Relaxed structures from a DFT study of a free-standing (100) film of 12 cation layers cut from polar orthorhombic (Pca21) ZrO2; polar axis c, bare

They can include metastable forms, forms that only their symmetry keeps from distorting, and reference structures, such as a clean host or a free molecule. Many lattices were held, and may come from another functional. Learned potentials proposed many of the starting structures, and made any amorphous part.

A film (48 O and 24 Zr atoms), relaxed in r2SCAN+rVV10:
72
Lattice="5.0622 0 0 0 5.0847 0 0 0 45.1" pbc="T T F"
O 2.488 2.525 6.975
O 0.007 0.132 7.149
Zr 1.295 3.806 7.913
Zr 3.749 1.324 8.064
O 4.854 2.859 8.784
O 2.426 0.004 9.013
O 2.418 2.557 9.577
O 4.825 0.392 9.878
Zr 3.734 3.819 10.523
Zr 1.319 1.293 10.793
O 0.292 3.012 11.422
O 2.676 0.013 11.793
O 2.693 2.561 12.159
O 0.3 0.501 12.573
Zr 1.341 3.817 13.161
Zr 3.718 1.286 13.465
O 4.734 3.07 14.045
O 2.359 0.016 14.496
O 2.35 2.561 14.765
O 4.731 0.545 15.241
Zr 3.718 3.818 15.8
Zr 1.35 1.281 16.113
O 0.347 3.098 16.67
O 2.718 0.016 17.161
O 2.724 2.558 17.386
O 0.35 0.563 17.89
Zr 1.355 3.82 18.435
Zr 3.717 1.28 18.756
O 4.717 3.111 19.3
O 2.348 0.014 19.81
O 2.346 2.557 20.016
O 4.717 0.572 20.53
Zr 3.719 3.82 21.071
Zr 1.358 1.278 21.393
O 0.36 3.115 21.933
O 2.73 0.015 22.449
O 2.73 2.557 22.651
O 0.361 0.572 23.167
Zr 1.359 3.821 23.707
Zr 3.72 1.278 24.029
O 4.72 3.114 24.57
O 2.349 0.015 25.084
O 2.351 2.557 25.29
O 4.721 0.569 25.8
Zr 3.721 3.823 26.344
Zr 1.359 1.278 26.665
O 0.355 3.107 27.21
O 2.73 0.017 27.714
O 2.724 2.559 27.939
O 0.354 0.557 28.43
Zr 1.358 3.825 28.987
Zr 3.725 1.278 29.3
O 4.739 3.089 29.859
O 2.359 0.02 30.336
O 2.368 2.561 30.604
O 4.744 0.531 31.056
Zr 3.729 3.831 31.635
Zr 1.351 1.277 31.939
O 0.312 3.046 32.527
O 2.705 0.021 32.941
O 2.688 2.558 33.307
O 0.305 0.473 33.679
Zr 1.333 3.839 34.307
Zr 3.747 1.281 34.577
O 4.838 2.939 35.221
O 2.431 0.019 35.523
O 2.44 2.55 36.087
O 4.867 0.322 36.317
Zr 3.763 3.871 37.036
Zr 1.309 1.267 37.187
O 0.023 2.681 37.951
O 2.504 5.073 38.125
